Relaxed structures: amorphous Mo55B40N5

A learned potential made each cell by melting and quenching, and DFT then relaxed it at 0 K.

A cell of the glass, with its volume free (B39Mo54N5), relaxed in r2SCAN:
98
Lattice="10.4041 0 0 0 10.4041 0 0 0 10.4041" pbc="T T T"
B 3.205 2.532 0.019
Mo 4.715 0.813 0.111
Mo 6.945 9.205 0.189
Mo 5.27 3.648 0.397
Mo 6.86 5.943 0.455
Mo 9.918 3.129 0.691
Mo 9.25 7.7 0.686
N 5.004 9.217 0.741
B 7.591 3.703 0.869
Mo 1.637 1.134 0.953
Mo 1.266 6.489 1.123
Mo 9.115 0.266 1.233
Mo 3.055 8.932 1.341
Mo 2.344 3.967 1.481
B 3.794 2.225 1.628
Mo 4.008 6.381 1.656
B 7.36 7.474 1.866
B 6.678 4.174 2.213
B 8.132 8.959 2.17
Mo 8.889 5.231 2.266
Mo 8.371 2.383 2.626
Mo 5.841 9.085 2.618
Mo 5.813 1.66 2.684
B 0.655 4.979 2.68
Mo 0.357 9.118 2.68
B 2.16 7.519 2.839
N 1.068 0.731 3.025
Mo 4.546 3.861 3.127
Mo 3.125 0.461 3.248
B 0.395 6.685 3.164
B 9.957 0.922 3.327
Mo 0.712 2.861 3.29
Mo 6.198 6.168 3.3
Mo 8.559 7.481 3.801
Mo 2.493 5.438 3.868
Mo 4.001 8.062 4.035
Mo 8.06 10.203 3.952
Mo 7.462 4.117 4.446
B 4.204 2.082 4.494
B 7.146 1.793 4.554
B 2.847 3.198 4.695
B 5.73 2.727 4.803
Mo 10.112 5.242 4.82
B 6.335 8.008 4.802
Mo 1.408 7.817 4.983
Mo 5.283 0.014 5.061
B 9.748 8.956 5.052
Mo 0.818 0.223 5.155
B 5.203 6.593 5.158
B 3.003 9.63 5.234
Mo 9.251 2.121 5.348
B 1.339 2.692 5.477
B 3.492 6.56 5.707
Mo 4.815 4.571 5.779
B 9.512 7.362 5.753
B 7.207 0.749 5.926
Mo 7.384 6.11 6.06
Mo 3.072 1.304 6.232
Mo 7.797 9.053 6.413
B 0.185 3.55 6.527
B 8.851 4.079 6.487
B 0.614 6.562 6.593
Mo 2.11 4.812 6.731
B 2.088 9.553 6.715
B 9.724 0.446 6.919
Mo 6.917 2.883 6.887
Mo 5.355 7.836 6.915
B 3.891 9.594 6.98
B 10.26 5.089 7.091
B 8.111 0.995 7.313
B 1.456 2.621 7.297
B 9.338 6.573 7.263
Mo 0.065 8.678 7.3
Mo 2.612 7.54 7.539
N 3.934 4.617 7.686
Mo 5.849 0.393 7.849
Mo 9.544 2.423 8.178
Mo 1.275 0.671 8.29
Mo 3.731 2.733 8.336
Mo 5.719 5.419 8.298
B 3.589 0.321 8.386
B 6.688 8.887 8.434
Mo 7.905 7.147 8.762
B 5.898 2.507 8.935
Mo 0.47 6.344 8.905
Mo 8.848 10.067 8.869
Mo 7.728 4.121 9.046
Mo 4.303 8.78 9.249
Mo 1.381 3.393 9.429
N 9.83 4.456 9.468
Mo 3.137 5.371 9.488
B 2.444 7.446 9.832
B 2.737 10.299 9.815
B 10.225 1.172 9.953
Mo 0.845 9.027 10.027
Mo 7.462 1.623 10.215
N 4.958 5.704 10.31
B 9.231 5.522 10.353

A cell of the glass, with its volume free (B41Mo56N5), relaxed in r2SCAN:
102
Lattice="10.552 0 0 0 10.552 0 0 0 10.552" pbc="T T T"
B 8.236 2.926 0.217
B 6.534 5.592 0.24
B 10.353 9.114 0.404
Mo 6.02 7.782 0.589
B 4.308 9.427 0.744
B 3.825 7.559 0.792
Mo 5.05 1.73 0.861
B 3.125 4.437 0.929
Mo 1.997 9.085 1.095
Mo 2.333 2.377 1.266
B 10.384 5.826 1.279
Mo 8.257 9.091 1.503
Mo 7.908 1.243 1.59
Mo 6.637 3.723 1.615
Mo 2.087 6.422 1.59
Mo 8.177 6.282 1.723
B 3.459 0.1 1.788
Mo 10.514 0.385 1.776
N 0.345 2.406 1.923
B 4.251 3.54 1.987
Mo 4.788 5.781 2.123
Mo 9.409 3.815 2.397
Mo 10.523 7.899 2.535
Mo 5.768 10.215 2.463
Mo 4.092 8.356 2.81
B 0.281 5.658 2.927
B 6.13 1.833 3.013
Mo 2.56 4.45 3.255
Mo 3.665 1.711 3.395
B 7.083 4.996 3.421
B 2.031 7.948 3.382
Mo 6.667 7.389 3.552
B 8.655 8.169 3.595
B 7.496 9.463 3.619
Mo 1.869 10.162 3.606
B 7.303 0.625 3.813
Mo 1.03 2.249 3.825
B 3.16 6.578 3.878
Mo 9.458 10.333 4.125
Mo 7.812 2.772 4.238
Mo 5.188 3.745 4.155
B 0.451 4.564 4.222
B 4.11 10.251 4.266
Mo 8.925 5.955 4.422
B 4.758 6.923 4.608
B 9.795 3.585 4.839
B 9.883 8.069 4.854
Mo 1.105 6.608 4.954
B 9.758 1.876 5.132
Mo 5.574 1.216 5.227
B 2.902 3.172 5.186
Mo 5.812 9.091 5.213
Mo 3.189 8.5 5.353
B 0.621 0.721 5.463
Mo 6.388 5.375 5.631
B 10.367 4.96 5.924
Mo 3.541 5.495 5.88
Mo 2.829 0.736 5.995
B 6.579 3.08 6.128
B 9.076 9.052 6.086
B 7.264 7.339 6.183
Mo 0.757 9.165 6.267
Mo 0.707 2.849 6.488
N 2.578 3.79 6.536
N 6.423 10.521 6.586
Mo 9.323 0.615 6.808
Mo 8.664 3.621 6.885
Mo 4.499 2.972 7.034
Mo 9.466 7 6.965
Mo 4.952 7.416 7.097
B 2.445 7.45 7.256
B 2.605 9.327 7.534
Mo 1.271 5.328 7.622
Mo 7.404 9.066 7.582
Mo 4.713 10.375 7.7
Mo 7.123 1.454 7.774
B 4.868 5.129 7.843
B 9.639 9.164 7.837
N 3.21 1.433 8.009
B 3.339 6.174 8.142
Mo 1.135 0.858 8.189
B 9.797 2.182 8.314
N 7.87 4.577 8.39
Mo 6.923 6.343 8.516
B 0.666 3.233 8.693
B 5.778 8.376 8.93
B 10.358 6.388 9.023
Mo 0.856 8.393 8.981
B 5.421 1.645 9.196
Mo 6.252 3.778 9.343
Mo 3.594 8.272 9.32
Mo 3.048 3.064 9.428
Mo 9.159 0.102 9.588
Mo 8.773 7.865 9.696
Mo 3.117 0.397 9.946
B 7.067 1.778 10.066
Mo 4.324 5.676 10.056
Mo 6.285 10.223 10.104
Mo 1.18 4.965 10.159
Mo 8.88 4.976 10.194
B 0.827 10.483 10.252
Mo 10.354 2.437 10.517

A cell of the glass, with its volume free (B39Mo54N5), relaxed in r2SCAN:
98
Lattice="10.3706 0 0 0 10.3706 0 0 0 10.3706" pbc="T T T"
B 8.479 2.155 0.07
B 4.417 7.107 0.076
B 1.11 7.778 0.196
Mo 4.362 4.378 0.293
B 6.863 10.066 0.487
Mo 1.544 0.823 0.712
B 7.189 1.321 0.721
Mo 1.381 3.677 0.674
B 3.229 2.321 0.877
B 9.911 2.538 0.997
B 6.689 4.16 1.004
Mo 9.986 6.212 0.96
Mo 8.098 8.262 1.026
Mo 9.184 0.261 1.147
B 3.669 0.473 1.239
B 2.609 5.252 1.45
B 1.715 6.737 1.422
Mo 5.387 2.112 1.54
Mo 5.126 9.036 1.527
Mo 6.196 6.305 1.63
B 8.081 4.886 1.85
B 9.777 4.182 2.016
B 2.945 9.431 2.215
N 0.51 0.389 2.326
Mo 0.719 8.616 2.299
Mo 8.163 2.524 2.372
Mo 3.697 6.841 2.464
Mo 6.98 0.038 2.803
Mo 3.413 3.672 2.855
Mo 0.715 2.525 3.082
Mo 1.109 5.394 3.105
B 7.006 8.126 3.06
B 8.785 8.86 3.116
N 4.921 5.393 3.184
Mo 8.765 6.611 3.386
Mo 3.924 0.644 3.454
Mo 6.33 4.003 3.47
B 5.917 1.834 3.691
Mo 9.638 0.422 3.895
B 2.399 9.243 3.883
N 2.555 2.187 4.076
Mo 4.896 8.803 4.297
Mo 9.34 4.009 4.469
Mo 6.154 6.597 4.514
B 5.847 0.435 4.757
B 7.552 5.082 4.842
Mo 2.303 6.971 4.894
Mo 0.114 8.443 5.038
Mo 3.985 5.099 5.07
B 0.176 6.022 5.093
Mo 7.603 1.763 5.151
Mo 7.761 9.056 5.19
Mo 1.646 0.808 5.366
B 10.041 2.074 5.406
Mo 1.778 3.749 5.427
Mo 4.436 2.365 5.459
B 4.359 7.206 5.923
Mo 8.588 6.315 6.203
Mo 2.998 9.152 6.155
B 10.32 4.825 6.404
Mo 6.377 4.193 6.542
Mo 9.522 0.326 6.831
B 2.544 2.323 6.917
B 4.953 5.809 6.941
Mo 6.331 7.633 6.935
Mo 5.86 0.051 6.954
B 0.667 2.143 6.952
B 2.512 5.491 7.005
B 0.835 9.284 7.038
B 9.317 8.413 7.068
Mo 8.936 3.134 7.228
B 3.863 1.048 7.251
B 6.993 1.974 7.289
Mo 0.81 6.908 7.375
B 5.285 2.216 7.61
B 7.843 9.206 7.682
Mo 3.929 4.021 7.969
B 9.616 5.174 7.98
B 7.84 4.913 8.128
Mo 3.764 7.252 8.148
Mo 1.915 0.623 8.179
Mo 1.178 3.978 8.198
B 2.11 8.798 8.184
B 3.911 9.702 8.191
Mo 8.631 7.016 8.882
Mo 7.689 0.612 8.999
Mo 5.958 5.858 8.998
Mo 10.229 1.78 9.224
Mo 10.332 9.221 9.231
Mo 6.64 3.087 9.272
Mo 5.994 8.637 9.345
Mo 4.368 1.237 9.523
B 2.66 2.641 9.548
N 0.292 7.131 9.49
Mo 2.253 5.998 9.758
Mo 9.019 4.234 10.009
N 7.091 7.031 10.194
Mo 2.952 8.982 10.247

A cell of the glass, with its volume free (B41Mo56N5), relaxed in r2SCAN:
102
Lattice="10.5461 0 0 0 10.5461 0 0 0 10.5461" pbc="T T T"
B 6.794 1.011 0.026
B 10.027 5.401 0.297
B 4.543 8.773 0.327
B 4.433 0.031 0.503
Mo 0.91 7.031 0.693
Mo 10.076 3.123 0.766
N 5.354 5.568 0.81
Mo 2.298 9.327 0.824
Mo 7.334 3.041 0.88
Mo 8.776 0.605 1.012
B 8.506 4.937 0.954
Mo 8.651 7.468 0.963
B 10.37 9.199 1.096
Mo 6.511 9.59 1.075
Mo 2.843 1.479 1.203
Mo 1.875 4.512 1.317
Mo 3.77 6.764 1.283
Mo 4.64 3.868 1.594
B 0.652 10.473 1.97
Mo 5.499 1.262 2.201
N 8.84 2.246 2.166
Mo 6.903 5.5 2.289
B 6.622 7.717 2.327
B 0.791 8.627 2.448
N 0.49 3.623 2.523
Mo 4.18 9.209 2.539
Mo 9.892 5.404 2.568
N 7.455 10.54 2.668
B 3.37 5.314 2.99
Mo 0.118 1.651 3.239
B 10.22 7.487 3.247
Mo 9.375 9.585 3.178
N 3.935 4.059 3.519
Mo 1.903 6.862 3.526
Mo 2.891 2.315 3.568
Mo 7.688 1.699 3.779
Mo 1.771 10.042 3.832
Mo 4.913 7.04 3.878
Mo 8.124 7.113 4.032
Mo 6.45 9.366 4.023
Mo 5.648 3.314 4.383
B 6.428 5.478 4.428
Mo 0.633 4.117 4.506
B 10.318 6.235 4.646
B 3.233 8.513 4.673
Mo 4.15 0.351 4.769
Mo 8.294 4.535 5.039
B 0.003 0.019 5.064
Mo 3.069 4.324 5.409
Mo 0.362 8.297 5.446
B 5.051 5.419 5.51
B 1.324 6.147 5.603
B 4.805 8.631 5.552
Mo 8.462 9.436 5.698
Mo 9.143 1.523 5.906
Mo 1.57 1.672 5.872
B 4.057 2.347 5.892
B 7.331 2.802 6.04
Mo 6.163 1.046 6.29
B 10.219 3.352 6.251
Mo 3.467 6.88 6.287
Mo 6.49 6.882 6.251
B 6.214 9.302 6.47
Mo 2.733 9.515 6.735
B 3.642 0.996 6.9
B 1.205 3.794 6.861
Mo 10.056 5.475 6.924
B 8.641 3.529 7.124
B 1.869 5.381 7.119
Mo 5.601 3.821 7.165
B 7.77 5.263 7.18
B 4.965 8.352 7.306
B 9.655 8.424 7.28
Mo 0.287 10.357 7.47
B 4.926 1.611 7.959
Mo 3.065 3.11 7.951
Mo 8.025 10.039 7.989
Mo 1.02 7.449 8.07
B 5.625 7.049 8.339
Mo 10.414 2.578 8.363
B 2.815 6.025 8.354
Mo 7.543 2.031 8.545
B 6.539 5.478 8.501
Mo 8.099 7.179 8.462
Mo 3.043 0.661 9.042
Mo 3.633 7.999 9.036
B 1.745 9.396 8.957
Mo 5.65 10.028 9.042
B 9.388 0.783 9.125
Mo 8.592 4.587 9.267
Mo 1.122 4.78 9.279
B 6.461 3.92 9.38
Mo 4.442 5.103 9.536
B 10.008 6.488 9.469
Mo 9.905 8.926 9.536
B 7.654 8.842 9.874
Mo 5.101 2.29 9.989
B 1.569 2.608 10.053
B 2.534 6.275 10.058
Mo 0.611 0.585 10.336
B 3.137 3.313 10.364
Mo 6.174 7.18 10.489

A cell of the glass, with its volume free (B39Mo54N5), relaxed in r2SCAN:
98
Lattice="10.4204 0 0 0 10.4204 0 0 0 10.4204" pbc="T T T"
Mo 3.066 8.606 0.141
Mo 1.064 10.349 0.484
Mo 7.008 5.12 0.56
B 8.396 3.304 0.706
Mo 8.224 0.108 0.789
Mo 4.287 3.69 0.846
Mo 6.401 2.177 1.009
B 5.822 7.122 1.147
Mo 7.952 7.891 1.072
N 0.9 5.552 1.243
Mo 0.484 7.633 1.185
Mo 1.403 3.476 1.272
Mo 2.8 6.054 1.303
N 4.418 9.453 1.315
Mo 3.578 0.941 1.534
B 5.091 5.714 1.64
B 9.726 3.147 1.759
Mo 9.395 5.378 1.83
B 9.826 9.281 2.08
B 5.957 4.304 2.434
Mo 5.958 10.046 2.426
Mo 9.961 1.111 2.481
B 7.553 1.203 2.849
B 1.709 1.807 2.819
B 3.075 2.999 2.784
Mo 4.272 7.823 2.779
Mo 1.752 9.745 2.956
Mo 7.952 3.463 3.059
Mo 6.814 6.512 3.116
B 1.86 7.59 3.06
N 2.713 6.481 3.311
Mo 5.27 2.322 3.387
Mo 4.123 4.994 3.489
B 3.128 1.444 3.702
Mo 8.149 9.406 3.671
Mo 9.93 7.533 3.801
Mo 0.169 3.406 3.926
B 8.613 5.47 4.117
B 5.97 8.424 4.204
B 6.649 0.827 4.33
B 10.323 9.877 4.294
Mo 4.363 10.3 4.706
Mo 8.886 1.363 4.799
Mo 2.024 5.198 4.866
B 10.129 5.399 4.897
Mo 1.308 1.15 5.03
Mo 6.267 4.708 4.95
Mo 3.8 2.838 5.494
Mo 4.421 7.452 5.592
Mo 1.705 8.873 5.578
B 4.075 5.048 5.762
Mo 7.611 7.294 5.756
B 1.618 3.156 5.894
N 2.335 6.955 5.92
Mo 8.702 3.961 6.021
Mo 6.612 9.776 5.991
Mo 6.471 2.193 6.136
B 0.405 4.314 6.205
B 2.927 0.467 6.285
Mo 9.54 9.865 6.493
Mo 0.396 6.567 6.598
N 7.205 5.415 6.73
B 8.528 1.593 6.846
B 3.665 9.379 6.86
B 2.387 1.967 7.085
B 9.188 7.746 7.435
Mo 0.105 2.361 7.451
Mo 5.207 5.311 7.532
Mo 2.393 4.54 7.561
Mo 4.559 0.932 7.717
B 0.562 8.523 7.656
B 7.798 8.755 7.707
B 7.318 4.419 7.866
Mo 2.724 7.531 7.884
B 8.071 2.74 8.027
Mo 5.483 8.376 7.957
Mo 1.702 10.364 8.113
Mo 7.542 0.458 8.45
B 9.611 6.476 8.504
Mo 7.447 6.668 8.692
B 3.727 9.513 8.67
Mo 5.9 2.908 8.851
B 4.065 4.133 9.03
Mo 9.125 4.387 9.245
B 0.942 3.8 9.273
Mo 9.504 8.838 9.333
Mo 2.507 2.225 9.382
B 1.191 8.46 9.402
B 7.257 8.893 9.509
Mo 1.046 6.06 9.553
Mo 4.413 6.256 9.749
B 7.94 2.26 9.8
B 2.596 4.44 9.874
B 4.514 1.709 10.111
Mo 10.181 1.921 10.073
B 6.09 7.809 10.09
Mo 5.46 10.178 10.084
B 9.196 6.534 10.206

A cell of the glass, with its volume free (B41Mo56N5), relaxed in r2SCAN:
102
Lattice="10.5606 0 0 0 10.5606 0 0 0 10.5606" pbc="T T T"
Mo 10.082 1.403 0.019
B 5.774 3.011 0.058
Mo 7.13 6.762 0.122
B 5.074 6.189 0.23
B 7.704 0.747 0.34
B 9.144 3.504 0.266
Mo 5.15 8.499 0.359
N 2.802 2.544 0.494
Mo 4.011 4.342 0.675
Mo 8.197 9.163 0.718
Mo 2.34 8.603 0.782
B 6.724 1.962 1.084
B 3.68 6.764 1.063
B 0.689 10.285 1.134
Mo 7.141 4.202 1.256
Mo 9.548 5.433 1.296
Mo 1.581 5.828 1.253
B 3.996 10.219 1.328
Mo 4.454 1.85 1.56
Mo 10.457 8.149 1.694
B 0.643 1.26 1.905
Mo 6.286 10.483 1.945
B 6.518 8.218 2.111
Mo 1.904 3.132 2.266
Mo 9.658 2.739 2.502
Mo 5.29 6.26 2.462
B 3.247 5.197 2.623
B 2.966 7.028 2.625
Mo 2.319 0.062 2.758
Mo 7.955 6.718 2.867
B 0.349 4.676 2.981
B 7.911 9.029 3.023
Mo 4.304 8.719 3.117
B 10.418 6.352 3.175
Mo 10.004 10.433 3.247
Mo 6.945 2.254 3.372
B 6.632 4.572 3.352
N 8.664 1.338 3.708
B 0.934 1.691 3.697
B 2.025 4.73 3.799
B 2.745 1.857 3.859
Mo 4.343 3.605 3.86
Mo 1.554 8.241 3.935
B 6.517 8.177 4.006
Mo 4.701 0.78 4.22
Mo 8.822 4.604 4.307
Mo 9.498 8.046 4.411
Mo 3.451 6.195 4.677
B 6.606 3.716 4.889
B 5.523 9.387 4.886
Mo 7.547 10.339 4.855
Mo 6.273 5.86 5.076
B 5.092 7.728 5.085
Mo 0.636 5.87 5.249
Mo 9.752 2.045 5.311
Mo 1.873 3.193 5.443
Mo 1.4 0.272 5.501
N 10.545 3.908 5.478
B 9.86 9.977 5.508
N 4.566 2.221 5.623
Mo 3.447 9.093 5.906
B 2.199 7.221 6.097
Mo 8.465 6.526 6.423
B 8.793 8.803 6.361
Mo 6.285 1.762 6.583
Mo 4.634 4.01 6.634
Mo 7.678 3.794 6.826
Mo 6.457 8.468 6.765
Mo 0.498 8.48 6.857
N 6.998 10.516 6.937
Mo 3.435 1.23 7.021
B 6.405 5.582 7.22
Mo 4.398 6.702 7.154
Mo 9.027 0.255 7.431
Mo 0.053 4.323 7.444
B 2.578 3.459 7.573
B 10.24 6.467 7.572
B 2.521 7.697 7.692
B 9.318 2.502 7.778
B 1.924 10.141 7.911
Mo 0.935 1.73 8.029
B 6.915 6.735 8.371
B 3.596 4.576 8.486
Mo 8.681 8.236 8.604
Mo 4.062 9.283 8.608
Mo 6.552 10.414 8.926
B 6.303 8.224 9.025
B 1.979 8.652 9.007
Mo 4.688 2.043 9.056
Mo 8.686 5.276 9.114
Mo 5.845 4.781 9.185
B 10.013 3.193 9.284
Mo 7.66 2.48 9.444
Mo 3.253 6.593 9.526
Mo 0.623 6.785 9.48
Mo 0.146 9.656 9.547
B 8.605 0.023 9.607
Mo 1.887 3.672 9.701
Mo 2.494 0.636 10.124
B 0.058 4.676 10.07
B 4.794 0.195 10.405
B 9.326 7.294 10.529
